Relaxed point defects in AuRa2ScO4 (P4/mmm)

Each is one defect in a periodic cell, named by the atoms that it adds and removes. Nearby atoms may have rearranged, and its site needn't be the most stable one. Unless it was free, the lattice is the bulk crystal's, which may come from another functional.

Ra in place of one Au atom (Au7O32Ra17Sc8, charge +1), relaxed in r2SCAN:
64
Lattice="0 8.3924 -8.3514 8.3924 0 -8.3514 -8.3924 0 -8.3514" pbc="T T T"
O -0.047 8.144 -22.965
Sc -0.004 8.362 -20.882
O 0.001 6.252 -20.779
O -2.115 8.388 -20.818
O 2.106 8.388 -20.835
Ra -2.086 6.305 -18.925
Ra 2.09 6.303 -18.929
O 0.009 4.125 -18.693
O 4.236 8.388 -18.698
Ra 0.131 0.802 -16.704
Au -4.183 4.188 -16.703
Au 0.01 4.154 -16.703
Au 0 8.389 -16.704
O 0.01 4.129 -14.713
O -4.184 4.188 -14.705
O 4.189 4.184 -14.698
O 4.236 8.388 -14.708
Ra -2.088 6.305 -14.482
Ra 2.089 6.303 -14.477
Ra -6.302 6.254 -14.424
Ra 6.292 6.258 -14.431
Ra -2.201 2.139 -14.338
Ra 2.228 2.178 -14.298
O 0 6.252 -12.628
O -2.116 8.387 -12.591
O 2.107 8.389 -12.571
O -4.191 2.104 -12.546
O 0 2.083 -12.529
O 4.201 2.103 -12.509
O -6.286 4.189 -12.546
Sc -4.187 4.227 -12.548
O -2.103 4.185 -12.533
Sc -0.005 4.181 -12.536
O 2.106 4.189 -12.508
Sc 4.205 4.227 -12.507
O 6.289 4.185 -12.521
O -4.198 6.29 -12.539
O 4.196 6.29 -12.516
Sc -4.198 8.366 -12.526
Sc -0.004 8.363 -12.528
Sc 4.195 8.367 -12.529
Ra -6.163 2.179 -10.756
Ra 6.191 2.138 -10.718
Ra -2.078 2.083 -10.571
Ra 2.075 2.077 -10.557
Ra -2.1 6.259 -10.625
Ra 2.091 6.254 -10.631
O -4.203 4.186 -10.357
O -0.005 4.188 -10.352
O -0.046 8.152 -10.446
O -4.257 0.019 -10.344
O 0 0.005 -10.339
O 4.209 4.189 -10.35
Au -4.326 0.03 -8.351
Au 4.285 0.006 -8.352
Au -4.205 4.183 -8.352
Au -0.007 4.202 -8.351
O -4.259 0.018 -6.359
O 0.002 0.004 -6.367
O -0.005 4.183 -6.35
Ra -2.079 2.083 -6.132
Ra 2.075 2.077 -6.149
O 0.001 2.083 -4.177
Sc -0.005 4.181 -4.166

Sc in place of one O atom (Au8O31Ra16Sc9, charge +1), relaxed in r2SCAN:
64
Lattice="0 8.3924 -8.3514 8.3924 0 -8.3514 -8.3924 0 -8.3514" pbc="T T T"
Sc 1.546 7.818 -22.504
O 0.321 6.61 -21.419
O -2.12 8.322 -20.853
Sc -4.216 8.389 -20.805
Ra 2.121 6.291 -19.025
O 0.029 4.393 -18.795
Ra -2.236 6.252 -18.848
O -0.101 8.268 -18.587
Au -0.003 4.315 -16.763
Au 4.182 4.28 -16.717
Au -4.493 8.348 -16.662
Au -0.05 8.342 -16.615
Au -8.109 8.25 -16.482
Ra -6.071 5.345 -15.015
O -3.96 3.945 -14.755
O -0.026 4.254 -14.735
O 4.223 4.329 -14.715
O -4.843 8.226 -14.684
O 4.192 8.386 -14.707
Ra 2.154 2.489 -14.564
Ra 6.281 6.345 -14.515
Ra -2.079 2.074 -14.448
Ra -2.117 6.273 -14.444
Ra 2.075 6.35 -14.434
O -6.294 4.136 -12.653
O 4.237 2.139 -12.647
O 6.334 4.372 -12.554
O -4.305 6.297 -12.608
Sc 4.165 0.035 -12.514
Sc -4.187 4.183 -12.47
Sc -0.058 4.236 -12.5
O 2.079 4.206 -12.535
Sc 4.228 4.249 -12.526
O -2.133 4.268 -12.493
O -0.04 6.311 -12.535
O 4.142 6.319 -12.468
O 1.984 0.297 -12.442
O -4.181 2.086 -12.436
O -0.153 2.144 -12.427
Sc -0.179 0.166 -12.155
Ra -6.402 2.075 -10.56
Ra 6.354 2.065 -10.604
Ra 2.122 2.243 -10.564
Ra 1.992 6.342 -10.58
Ra -2.252 2.196 -10.472
Ra -2.069 6.384 -10.55
O 4.16 0.046 -10.385
O 4.242 4.138 -10.403
O -4.266 4.24 -10.36
O -0.057 4.256 -10.375
O -4.185 0.022 -10.289
Au 4.167 0.018 -8.369
Au 4.432 3.968 -8.431
Au -0.117 4.137 -8.393
O -0.066 4.043 -6.385
O -0.007 0.03 -6.295
Ra 2.096 1.9 -6.082
Ra -2.087 2.128 -6.137
O -2.198 0.004 -4.313
O 2.075 0.023 -4.151
O -0.061 2.161 -4.179
Sc 0.008 4.189 -4.247
Sc -0.064 0.005 -4.143
O -0.142 0.054 -2.125

Sc in place of one O atom (Au8O31Ra16Sc9, charge +3), loosely relaxed in r2SCAN:
64
Lattice="0 8.3924 -8.3514 8.3924 0 -8.3514 -8.3924 0 -8.3514" pbc="T T T"
O 0.25 6.813 -21.574
Sc 4.177 8.391 -20.846
O 2.104 8.385 -20.494
Sc -0.268 8.384 -20.387
Ra 2.198 6.242 -18.934
O -0.016 4.445 -18.814
Ra -2.33 6.24 -18.781
O -4.255 8.387 -18.557
O -0.208 8.36 -18.478
Au -0.046 4.351 -16.801
Au 4.299 4.364 -16.741
Au 4.217 8.391 -16.681
Au -4.567 8.388 -16.586
Au -0.082 8.381 -16.538
Ra 2.262 2.739 -14.815
O -0.038 4.275 -14.789
Ra -6.124 5.642 -14.802
O -4.074 3.98 -14.737
O 4.315 4.403 -14.733
O -5.016 8.39 -14.597
Ra -2.114 2.043 -14.503
Ra -2.089 6.249 -14.464
Ra 6.275 6.343 -14.523
Ra 2.09 6.426 -14.449
Sc 1.383 0 -14.008
O 0.254 1.573 -13.211
O -2.177 8.387 -12.691
O 4.229 2.132 -12.623
O -6.311 4.222 -12.6
Sc -0.017 4.228 -12.577
O 2.08 4.163 -12.608
O -4.161 6.253 -12.62
O -2.061 3.995 -12.548
Sc -4.155 4.147 -12.513
Sc 4.238 4.242 -12.515
O 6.329 4.396 -12.547
O -0.062 6.227 -12.518
Sc 4.122 8.389 -12.461
O -2.179 0.001 -12.402
O -4.273 2.075 -12.421
O 4.116 6.316 -12.425
Ra 6.325 2.05 -10.579
Ra -6.401 2.086 -10.584
Ra 2.2 2.142 -10.589
Ra -2.067 6.343 -10.575
Ra 1.989 6.307 -10.584
O -0.006 3.941 -10.462
O -0.156 8.391 -10.467
Ra -2.326 2.15 -10.432
O 4.191 4.143 -10.376
O -4.193 4.24 -10.373
O 4.332 0.003 -10.328
Au -0.047 4.039 -8.45
Au 4.293 4.021 -8.392
Au -8.094 0.015 -8.184
O -0.041 4.123 -6.437
O 4.171 0 -6.311
O 0.028 0.006 -6.238
Ra 2.089 1.968 -6.105
Ra -2.082 2.137 -6.111
O -0.065 2.164 -4.166
Sc -0.02 4.164 -4.224
Sc -0.074 -0.001 -4.14
O 2.045 0.002 -4.126

Sc in place of one O atom (Au8O31Ra16Sc9, charge +5), loosely relaxed in r2SCAN:
64
Lattice="0 8.3924 -8.3514 8.3924 0 -8.3514 -8.3924 0 -8.3514" pbc="T T T"
O -0.208 6.322 -20.88
Sc 0.011 4.203 -20.831
O 2.135 8.369 -20.775
Sc 0.173 8.202 -20.63
Ra -2.102 6.164 -18.79
Ra 2.151 6.212 -18.817
O -3.996 8.368 -18.777
O 0.072 4.234 -18.692
Au -3.998 8.269 -16.771
Au -0.149 4.032 -16.725
Au 4.243 4.302 -16.671
Au 4.146 8.283 -16.673
Au -0.016 8.376 -16.66
O 0.525 0.308 -14.759
Ra 2.855 1.987 -14.812
Ra -2.87 2.208 -14.818
O -0.534 3.876 -14.772
O -4.349 4.343 -14.753
O -4.039 8.25 -14.75
O 4.245 4.33 -14.653
O 4.136 8.255 -14.656
O 0.049 8.373 -14.663
Ra 6.309 6.248 -14.522
Ra -6.269 6.306 -14.454
Ra -2.118 6.277 -14.457
Ra 2.082 6.343 -14.52
Sc -0.014 2.093 -14.02
O -1.269 1.164 -12.824
O 1.246 3.005 -12.82
O -4.247 2.095 -12.587
O 4.246 2.103 -12.583
Sc -4.24 4.24 -12.454
Sc 4.371 4.202 -12.508
O -6.32 4.252 -12.478
O -4.19 6.293 -12.455
O 0.209 6.269 -12.53
O 4.2 6.297 -12.5
Sc -4.148 8.345 -12.458
O -2.069 8.34 -12.477
Sc -0.009 8.389 -12.481
Sc 4.022 8.39 -12.509
O -2.123 4.21 -12.424
O 6.304 4.186 -12.444
Sc -0.168 4.387 -12.271
Ra 6.319 2.046 -10.564
Ra -6.318 2.154 -10.569
Ra -2.197 2.145 -10.508
Ra 2.202 2.051 -10.5
Ra -2.151 6.374 -10.462
O 3.993 4.229 -10.428
Ra 2.108 6.43 -10.44
O -0.099 0.008 -10.303
O 4.235 0 -10.306
O -4.23 4.195 -10.305
O 0.109 4.195 -10.3
O -0.071 8.363 -10.335
Au -8.246 0.162 -8.366
Au 4.001 4.325 -8.422
Au 0.019 4.214 -8.306
O -0.052 4.217 -6.309
Ra -1.938 2.046 -6.106
Ra 1.934 2.156 -6.099
O -0.002 2.1 -4.156
O 2.089 0.014 -4.091

Sc in place of one O atom (Au8O31Ra16Sc9, charge -1, atomic moments summing to 1 μB), loosely relaxed in r2SCAN:
64
Lattice="0 8.3924 -8.3514 8.3924 0 -8.3514 -8.3924 0 -8.3514" pbc="T T T"
O -0.003 6.376 -20.931
Sc -0.004 8.343 -20.831
Sc -4.238 8.367 -20.762
Sc 4.244 8.366 -20.763
O 0.001 4.04 -18.94
Ra -2.045 6.244 -18.889
Ra 2.048 6.253 -18.9
O -4.229 8.344 -18.642
O 4.235 8.346 -18.642
Au -4.211 4.256 -16.645
Au 4.198 4.257 -16.643
Au 0.021 5.079 -16.596
Au -4.188 8.336 -16.647
Au 4.197 8.338 -16.646
Sc 0.002 2.056 -15.805
O -0.001 8.388 -14.764
O -4.264 4.269 -14.64
O 4.256 4.264 -14.637
O -4.133 8.324 -14.642
O 4.144 8.328 -14.639
O -0.01 0.7 -14.393
O 0.01 3.409 -14.371
Ra -6.266 6.287 -14.447
Ra -2.133 6.312 -14.449
Ra 2.138 6.32 -14.444
Ra 6.261 6.284 -14.439
Ra -2.548 2.112 -14.33
Ra 2.548 2.099 -14.33
O -6.29 4.256 -12.559
O 6.288 4.252 -12.554
O 0.003 6.214 -12.593
O -2.105 8.337 -12.561
O 2.106 8.343 -12.555
Sc 0.004 4.245 -12.489
O -2.098 0.143 -12.429
O 2.096 0.142 -12.429
O -4.308 2.105 -12.414
O 4.306 2.1 -12.413
O -2.099 4.07 -12.437
O 2.1 4.068 -12.433
Sc -4.248 4.23 -12.411
Sc 4.242 4.23 -12.411
O -4.201 6.298 -12.434
O 4.199 6.298 -12.429
Ra -6.413 2.098 -10.577
Ra 6.413 2.101 -10.583
Ra -2.052 6.336 -10.56
Ra 2.049 6.345 -10.546
O -0.006 0.278 -10.424
Ra -2.25 2.107 -10.412
Ra 2.25 2.095 -10.41
O 0.008 3.92 -10.433
O -4.24 4.249 -10.288
O 4.225 4.252 -10.29
Au -0.004 0.093 -8.406
Au 0.006 4.109 -8.411
Au -0.016 7.463 -8.268
O 0.003 4.2 -6.415
Ra -2.03 2.1 -6.112
Ra 2.03 2.102 -6.117
O 0.001 2.099 -4.377
Sc 0.001 0.013 -4.2
Sc -0.002 4.186 -4.199
O -0.003 0.163 -2.238

Sc in place of one O atom (Au8O31Ra16Sc9, charge -3), relaxed in r2SCAN:
64
Lattice="0 8.3924 -8.3514 8.3924 0 -8.3514 -8.3924 0 -8.3514" pbc="T T T"
O -0.001 6.367 -20.953
Sc -0.008 8.331 -20.824
Sc -4.235 8.354 -20.763
Sc 4.241 8.356 -20.765
O 0.009 4.048 -18.976
Ra -2.053 6.227 -18.873
Ra 2.06 6.24 -18.907
O -4.223 8.328 -18.653
O 4.237 8.345 -18.653
Au -4.176 4.234 -16.643
Au 4.171 4.228 -16.64
Au 0.045 5.093 -16.62
Au -4.217 8.351 -16.644
Au 4.219 8.355 -16.641
Sc -0.001 2.115 -15.797
O 4.242 4.248 -14.617
O -4.249 4.263 -14.624
O -4.142 8.322 -14.626
O 4.149 8.335 -14.619
Ra -6.255 6.277 -14.477
Ra -2.136 6.303 -14.47
Ra 2.146 6.305 -14.45
Ra 6.244 6.278 -14.448
O -0.014 0.778 -14.333
Ra -2.509 2.102 -14.292
Ra 2.509 2.089 -14.29
O 0.015 3.461 -14.349
O -6.284 4.249 -12.583
O 6.285 4.247 -12.565
O 0.002 6.222 -12.599
O -2.109 8.339 -12.584
O 2.106 8.338 -12.569
Sc 0.008 4.26 -12.472
O -2.102 0.093 -12.413
O 2.096 0.096 -12.415
O -4.297 2.098 -12.399
O 4.297 2.094 -12.398
O -2.095 4.093 -12.416
O 2.1 4.095 -12.408
Sc -4.24 4.229 -12.413
Sc 4.232 4.23 -12.41
O -4.196 6.292 -12.438
O 4.193 6.292 -12.427
Ra -6.422 2.093 -10.604
Ra 6.424 2.099 -10.6
Ra -2.056 6.35 -10.559
Ra 2.048 6.363 -10.515
O -0.014 0.297 -10.432
Ra -2.261 2.109 -10.399
Ra 2.261 2.086 -10.399
O 0.017 3.907 -10.429
O -4.24 4.24 -10.3
O 4.219 4.258 -10.301
Au -0.018 0.084 -8.41
Au 0.021 4.111 -8.408
Au -0.048 7.527 -8.258
O -0.019 0.001 -6.415
O 0.021 4.195 -6.414
Ra -2.053 2.099 -6.119
Ra 2.054 2.095 -6.115
O 0 2.097 -4.411
Sc -0.001 0.01 -4.228
Sc 0.001 4.184 -4.225
O -0.005 0.142 -2.276

Sc in place of one O atom (Au8O31Ra16Sc9, charge +2, atomic moments summing to 0.5 μB), loosely relaxed in r2SCAN:
64
Lattice="0 8.3924 -8.3514 8.3924 0 -8.3514 -8.3924 0 -8.3514" pbc="T T T"
Sc 1.563 7.888 -22.508
O 0.357 6.635 -21.451
O -2.112 8.305 -20.855
Sc -4.214 8.385 -20.81
Ra 2.121 6.293 -19.014
O 0.024 4.382 -18.791
Ra -2.23 6.262 -18.844
O -0.086 8.259 -18.594
Au -0.024 4.303 -16.768
Au 4.186 4.297 -16.719
Au -4.463 8.342 -16.662
Au -0.049 8.347 -16.623
Au -8.119 8.314 -16.49
Ra -6.079 5.364 -14.963
O -3.979 3.942 -14.763
O -0.041 4.237 -14.751
O 4.22 4.328 -14.72
O -4.823 8.22 -14.684
O 4.2 8.377 -14.709
Ra 2.151 2.51 -14.553
Ra -2.117 6.269 -14.453
Ra 6.282 6.331 -14.513
Ra -2.082 2.071 -14.45
Ra 2.071 6.355 -14.445
O -6.297 4.123 -12.656
O 4.25 2.142 -12.634
O 6.338 4.384 -12.554
O -4.335 6.298 -12.622
O -2.198 8.385 -12.649
Sc 4.168 0.039 -12.499
Sc -4.183 4.178 -12.464
Sc -0.068 4.232 -12.498
O 2.075 4.206 -12.524
O -2.139 4.268 -12.494
Sc 4.236 4.251 -12.523
O -0.043 6.306 -12.538
O 4.139 6.319 -12.465
O 1.993 0.339 -12.442
O -4.175 2.083 -12.448
O -0.159 2.138 -12.441
Sc -0.17 0.16 -12.164
Ra -6.385 2.074 -10.558
Ra 6.343 2.063 -10.591
Ra 1.988 6.349 -10.583
Ra -2.083 6.371 -10.553
Ra -2.247 2.188 -10.48
Ra 2.125 2.229 -10.549
O 4.154 0.04 -10.381
O 4.243 4.145 -10.397
O -4.266 4.241 -10.361
O -0.059 4.244 -10.37
O -4.186 0.022 -10.289
Au 4.169 0.015 -8.368
Au 4.408 3.989 -8.427
Au -0.108 4.119 -8.394
O -0.058 4.038 -6.392
O -0.017 0.029 -6.303
Ra 2.099 1.879 -6.095
Ra -2.095 2.123 -6.137
O 2.074 0.025 -4.154
O -0.072 2.151 -4.17
Sc -0.001 4.167 -4.239
Sc -0.066 0 -4.148
O -0.137 0.037 -2.11

Sc in place of one O atom (Au8O31Ra16Sc9, charge +4, atomic moments summing to 0.7 μB), loosely relaxed in r2SCAN:
64
Lattice="0 8.3924 -8.3514 8.3924 0 -8.3514 -8.3924 0 -8.3514" pbc="T T T"
O 0.251 6.859 -21.639
Sc 4.214 8.39 -20.821
O 2.116 8.383 -20.503
Sc -0.296 8.387 -20.396
Ra 2.197 6.222 -18.945
O -0.016 4.445 -18.81
Ra -2.332 6.237 -18.781
O 4.322 8.391 -18.682
O -4.252 8.386 -18.565
O -0.191 8.386 -18.475
Au -0.038 4.357 -16.796
Au 4.299 4.349 -16.745
Au -4.608 8.391 -16.61
Au -0.089 8.387 -16.528
Ra 2.251 2.772 -14.834
O -0.046 4.29 -14.781
Ra -6.132 5.62 -14.821
O -4.078 3.991 -14.742
O 4.317 4.382 -14.737
O 0.019 8.391 -14.567
Ra -2.153 2.054 -14.497
Ra -2.081 6.261 -14.456
Ra 6.236 6.328 -14.508
Ra 2.093 6.425 -14.444
Sc 1.444 0.002 -13.965
O 0.256 1.535 -13.272
O 4.247 2.123 -12.619
O -6.312 4.221 -12.613
O 2.08 4.162 -12.618
Sc -0.014 4.25 -12.572
O -4.149 6.259 -12.623
O -2.143 8.389 -12.624
O -2.059 4.007 -12.545
Sc -4.156 4.153 -12.525
Sc 4.237 4.233 -12.527
O 6.332 4.378 -12.542
O -0.055 6.248 -12.482
Sc -0.056 8.391 -12.503
Sc 4.111 8.389 -12.462
O -2.191 0.002 -12.4
O -4.275 2.079 -12.431
O 4.117 6.31 -12.434
Ra -6.363 2.116 -10.593
Ra 6.304 2.081 -10.569
Ra 2.197 2.157 -10.6
Ra -2.089 6.309 -10.577
Ra 2.028 6.273 -10.597
O -0.008 3.943 -10.458
Ra -2.335 2.154 -10.419
O 4.19 4.149 -10.383
O -4.197 4.24 -10.378
O -0.127 8.39 -10.333
Au -0.037 4.03 -8.443
Au 4.296 4.031 -8.398
Au -8.182 0.014 -8.312
Au 4.227 0.001 -8.328
O -0.046 4.106 -6.427
O -5.003 0.002 -6.266
O 4.157 -0.001 -6.311
Ra 2.095 1.961 -6.103
Ra -2.079 2.127 -6.115
Sc -0.017 4.14 -4.218
O 2.033 0.001 -4.103
O -0.059 2.141 -4.13

Sc in place of one Ra atom (Au8O32Ra15Sc9, charge +1), loosely relaxed in r2SCAN:
64
Lattice="0 8.3924 -8.3514 8.3924 0 -8.3514 -8.3924 0 -8.3514" pbc="T T T"
O -0.011 8.384 -23.039
O 0.035 6.308 -20.851
Sc -0.023 8.37 -20.877
Ra -2.103 6.287 -18.927
Ra 2.097 6.255 -18.927
O 0.008 4.19 -18.691
Au 0.007 0.009 -16.681
Au -0.002 4.193 -16.682
Au 4.199 4.202 -16.687
Au -4.198 8.387 -16.684
Au -0.009 8.385 -16.701
O -4.177 4.216 -14.706
O -0.037 4.221 -14.692
O 4.244 4.247 -14.696
O -4.162 8.346 -14.694
O -0.022 8.369 -14.703
O 4.215 8.367 -14.7
Ra -2.065 2.096 -14.483
Ra -6.297 6.328 -14.483
Ra -2.098 6.293 -14.464
Ra 2.096 6.26 -14.487
Ra 6.296 6.297 -14.47
Sc 2.083 2.089 -13.501
O 3.986 2.097 -12.666
O 2.097 3.987 -12.659
O 2.097 0.204 -12.643
O 0.202 2.097 -12.639
Sc -4.207 0.008 -12.52
O -2.085 0.035 -12.499
O -4.202 2.097 -12.525
Sc -8.384 4.185 -12.52
O -6.295 4.191 -12.525
Sc -4.208 4.184 -12.525
O -2.084 4.158 -12.499
Sc -0.021 4.217 -12.535
Sc 4.214 4.214 -12.543
O 6.279 4.155 -12.497
O -4.236 6.309 -12.498
O 0.037 6.278 -12.5
O 4.155 6.279 -12.496
Sc -4.176 8.372 -12.539
Ra -2.14 2.098 -10.576
Ra 6.335 2.096 -10.574
Ra -2.097 6.296 -10.582
Ra 2.095 6.333 -10.575
Ra -6.295 2.097 -10.521
O 0.048 0.049 -10.358
O 4.145 0.057 -10.357
O 0.053 4.146 -10.356
O 4.138 4.137 -10.363
O -4.207 0.009 -10.341
Ra 2.095 2.096 -10.328
O -4.211 4.185 -10.344
Au 4.193 4.195 -8.353
Au 4.193 0.001 -8.347
Au -0.003 4.197 -8.347
O -0.024 4.215 -6.348
Ra -2.132 2.097 -6.136
Ra 2.096 2.097 -6.072
Sc 0.01 0.01 -4.172
O 2.096 0.003 -4.172
O 0.003 2.096 -4.172
O -2.115 0.039 -4.148
O 0.005 0.005 -1.988

Sc in place of one Au atom (Au7O32Ra16Sc9, charge +2), loosely relaxed in r2SCAN:
64
Lattice="0 8.3924 -8.3514 8.3924 0 -8.3514 -8.3924 0 -8.3514" pbc="T T T"
O -0.019 8.373 -23.451
O -0.009 6.29 -20.884
O -2.1 8.383 -20.884
O 2.074 8.381 -20.871
Sc 4.178 8.378 -20.85
Sc -0.002 8.388 -20.749
Ra -2.112 6.275 -18.946
Ra 2.108 6.27 -18.926
O 0.02 4.095 -18.686
O -0.021 8.377 -18.691
O 4.177 8.376 -18.702
Sc 0.637 0.644 -16.702
Au 0.056 3.892 -16.702
Au -4.183 4.212 -16.703
Au -0.024 8.369 -16.703
Au 4.198 8.375 -16.703
O 0.021 4.096 -14.72
O -4.19 4.203 -14.707
O 4.202 4.203 -14.695
O -0.019 8.376 -14.714
O 4.18 8.375 -14.705
Ra -2.113 6.275 -14.458
Ra 2.109 6.269 -14.476
Ra 6.309 6.307 -14.473
Ra -2.146 2.096 -14.426
Ra -6.302 6.251 -14.426
Ra 2.19 2.188 -14.28
Sc -0.003 8.387 -12.656
Sc -4.174 4.219 -12.555
Sc 4.178 8.378 -12.556
O -4.196 2.102 -12.548
O -0.012 2.072 -12.522
O 4.195 2.102 -12.506
O -6.291 4.195 -12.548
O -2.097 4.191 -12.541
Sc -0.016 4.178 -12.497
O 2.101 4.194 -12.505
Sc 4.218 4.219 -12.5
O 6.295 4.192 -12.514
O -4.201 6.296 -12.541
O -0.009 6.291 -12.521
O 4.193 6.296 -12.512
O -2.101 8.384 -12.522
O 2.073 8.382 -12.533
Ra -6.201 2.188 -10.775
Ra -2.126 2.112 -10.575
Ra 6.246 2.095 -10.63
Ra -2.082 6.306 -10.582
Ra 2.09 6.251 -10.629
Ra 2.108 2.105 -10.546
O -4.191 4.205 -10.359
O -4.293 0.02 -10.334
O -0.016 4.173 -10.349
O 4.202 4.204 -10.347
O -0.019 8.376 -9.955
Au -4.496 0.048 -8.351
Au -4.196 4.198 -8.352
Au -0.013 4.19 -8.351
O -4.294 0.019 -6.369
O -0.016 4.173 -6.353
Ra 2.109 2.106 -6.155
Ra -2.127 2.112 -6.127
O -0.012 2.072 -4.181
Sc -0.016 4.177 -4.204

Sc in place of one Au atom (Au7O32Ra16Sc9, charge +1, atomic moments summing to 0.5 μB), loosely relaxed in r2SCAN:
64
Lattice="0 8.3924 -8.3514 8.3924 0 -8.3514 -8.3924 0 -8.3514" pbc="T T T"
O -0.082 8.307 -23.311
O -0.003 6.292 -20.885
O -2.099 8.388 -20.887
O 2.079 8.387 -20.897
Sc -0.007 8.385 -20.82
Ra -2.103 6.29 -18.938
Ra 2.1 6.281 -18.937
O 0.015 4.159 -18.703
O -0.005 8.388 -18.703
O 4.168 8.384 -18.702
Sc 0.423 0.474 -16.703
Au 0.04 4.051 -16.702
Au -4.187 4.206 -16.703
Au -0.002 8.388 -16.703
O -4.192 4.2 -14.707
O 0.017 4.159 -14.701
O 4.195 4.194 -14.698
O -0.005 8.387 -14.703
O 4.172 8.384 -14.704
Ra -6.289 6.257 -14.45
Ra -2.104 6.29 -14.466
Ra 2.101 6.281 -14.466
Ra 6.29 6.29 -14.452
Ra -2.141 2.105 -14.444
Ra 2.182 2.177 -14.347
Sc -4.181 4.212 -12.55
Sc -0.007 8.385 -12.586
O -4.202 2.1 -12.541
O -0.004 2.078 -12.547
O 4.189 2.101 -12.513
O -6.292 4.19 -12.54
O -2.1 4.191 -12.538
Sc -0.013 4.188 -12.521
O 2.101 4.189 -12.513
Sc 4.212 4.212 -12.504
O 6.292 4.192 -12.516
O -4.202 6.292 -12.538
O -0.003 6.292 -12.521
O 4.192 6.292 -12.516
Sc -4.203 8.379 -12.523
O -2.099 8.388 -12.518
O 2.078 8.387 -12.506
Sc 4.189 8.378 -12.531
Ra -6.208 2.177 -10.707
Ra -2.11 2.1 -10.586
Ra 2.097 2.098 -10.56
Ra 6.251 2.104 -10.612
Ra -2.101 6.29 -10.604
Ra 2.103 6.257 -10.604
O -4.222 0.015 -10.354
O -4.198 4.195 -10.356
O -0.009 4.171 -10.35
O 4.2 4.201 -10.348
O -0.085 8.312 -10.095
Au -4.312 0.034 -8.351
Au 4.184 -0.001 -8.352
Au -4.197 4.197 -8.352
Au -0.007 4.186 -8.351
O -0.008 4.168 -6.352
O -4.221 0.014 -6.347
Ra -2.111 2.099 -6.115
Ra 2.099 2.098 -6.141
O -0.004 2.077 -4.156
Sc -0.013 4.187 -4.18

Au in place of one O atom (Au9O31Ra16Sc8, charge +1), loosely relaxed in r2SCAN:
64
Lattice="0 8.3924 -8.3514 8.3924 0 -8.3514 -8.3924 0 -8.3514" pbc="T T T"
Au -0.715 8.365 -23.011
O -1.968 8.391 -21.121
Sc 0.002 4.201 -20.864
O 0.027 6.31 -20.799
Ra -2.126 6.245 -18.95
Ra 2.132 6.24 -18.876
O -4.066 8.391 -18.757
O -0.013 4.174 -18.686
Au 0.003 4.183 -16.689
Au -4.253 4.271 -16.705
Au 4.215 8.387 -16.71
O 4.094 4.053 -14.702
O -0.005 4.18 -14.683
O -4.297 4.311 -14.702
O 0.006 8.39 -14.664
O 4.174 8.379 -14.728
Ra -2.297 2.46 -14.512
Ra 6.054 5.927 -14.539
Ra 2.066 6.275 -14.457
Ra 2.082 2.096 -14.447
Ra -6.3 6.303 -14.43
Ra -2.11 6.349 -14.441
O -4.167 2.122 -12.556
O 0.02 6.285 -12.56
O 4.222 6.268 -12.557
O 2.083 0.007 -12.501
Sc 4.188 0.004 -12.49
O 4.178 2.084 -12.485
Sc 4.158 4.146 -12.469
O -6.297 4.206 -12.497
Sc -4.234 4.243 -12.477
O -2.117 4.243 -12.515
Sc 0.007 4.199 -12.497
O 2.094 4.184 -12.491
O 6.275 4.158 -12.52
O -4.217 6.308 -12.492
O 0.015 2.091 -12.442
Sc 0.078 0.007 -12.175
Ra -6.268 2.069 -10.634
Ra 6.344 2.059 -10.601
Ra -2.134 2.152 -10.591
Ra -2.05 6.338 -10.602
Ra 2.128 6.328 -10.638
Ra 2.133 2.153 -10.52
O 4.202 0.002 -10.354
O -4.193 4.211 -10.342
O -0.009 4.226 -10.332
O 4.205 4.187 -10.343
O -0.059 0.005 -10.229
Au 0.148 8.381 -8.574
Au -4.145 0.002 -8.387
Au -4.263 4.11 -8.357
Au -0.016 0.001 -8.27
Au -0.001 4.21 -8.336
O -4.225 0.002 -6.375
O -0.018 4.208 -6.334
Ra -2.109 2.043 -6.087
Ra 2.078 2.121 -6.117
Sc 4.242 -0.001 -4.283
O -2.1 0 -4.191
Sc 0.041 0.002 -4.229
O 2.17 0.003 -4.249
O 0.021 2.113 -4.211
O 0.165 0.006 -2.211

Au in place of one O atom (Au9O31Ra16Sc8, charge +3), loosely relaxed in r2SCAN:
64
Lattice="0 8.3924 -8.3514 8.3924 0 -8.3514 -8.3924 0 -8.3514" pbc="T T T"
O -0.003 6.343 -20.853
Sc -0.002 4.219 -20.841
Sc -0.001 8.286 -20.808
Sc -4.238 8.364 -20.805
Ra -2.097 6.295 -18.89
Ra 2.096 6.295 -18.892
O -0.005 4.259 -18.686
O -4.214 8.372 -18.681
O 4.213 8.372 -18.679
Au -0.001 4.239 -16.712
Au -4.283 4.294 -16.693
Au 4.269 4.295 -16.69
Au -4.11 8.287 -16.695
Au 4.121 8.29 -16.691
O -0.004 0.063 -14.692
O 0.005 4.125 -14.689
O -4.363 4.312 -14.684
O 4.334 4.317 -14.681
O -4.031 8.278 -14.685
O 4.062 8.271 -14.682
O -0.001 8.357 -14.717
Ra -2.847 2.112 -14.599
Au 0.002 2.094 -14.62
Ra 2.843 2.091 -14.6
Ra 2.113 6.286 -14.451
Ra 6.281 6.302 -14.451
Ra -6.283 6.309 -14.445
Ra -2.112 6.282 -14.449
O -2.079 4.034 -12.55
O -2.076 0.166 -12.541
O 2.079 0.167 -12.549
O -4.347 2.101 -12.501
O 4.345 2.097 -12.499
O 2.077 4.033 -12.54
Sc 4.238 4.227 -12.452
O 6.318 4.248 -12.472
O -6.321 4.252 -12.469
Sc 0.002 4.303 -12.457
O 0.002 6.246 -12.502
O -4.196 6.295 -12.458
O 4.197 6.295 -12.454
O -2.072 8.336 -12.471
O 2.075 8.341 -12.475
Sc 0.002 8.372 -12.493
Sc -4.247 4.227 -12.447
Sc -4.146 8.363 -12.448
Ra 6.323 2.099 -10.551
Ra -6.32 2.097 -10.548
Ra -2.225 2.102 -10.537
Ra 2.223 2.098 -10.534
Ra -2.097 6.294 -10.536
Ra 2.098 6.294 -10.538
O 0 0.188 -10.396
O -0.002 4.009 -10.395
O -4.213 4.219 -10.326
O 4.213 4.218 -10.328
O 0.003 8.333 -10.339
Au -0.002 0.052 -8.376
Au 0.002 4.144 -8.376
Au -0.002 8.339 -8.364
O 0.002 4.227 -6.364
Ra -1.949 2.097 -6.072
Ra 1.951 2.099 -6.076
O 0.002 2.099 -4.146
